Relaxed structures from a DFT study of a free-standing 0.49 nm thick (11-20) film of MoP (P-6m2); 3 atomic layers

They can include metastable forms, forms that only their symmetry keeps from distorting, and reference structures, such as a clean host or a free molecule. Many lattices were held, and may come from another functional.

A film (3 Mo and 3 P atoms), relaxed in PBEsol:
6
Lattice="3.1801 0 0 0 5.6048 0 0 0 18.2" pbc="T T F"
P 1.59 1.944 7.284
Mo 0 0.136 7.925
Mo 0 2.661 9.1
P 1.59 4.388 9.1
Mo 0 0.136 10.275
P 1.59 1.944 10.916

A film (3 Mo and 3 P atoms), relaxed in r2SCAN:
6
Lattice="3.1801 0 0 0 5.6048 0 0 0 18.2" pbc="T T F"
P 1.59 1.946 7.248
Mo 0 0.136 7.922
Mo 0 2.663 9.1
P 1.59 4.383 9.1
Mo 0 0.136 10.278
P 1.59 1.946 10.952
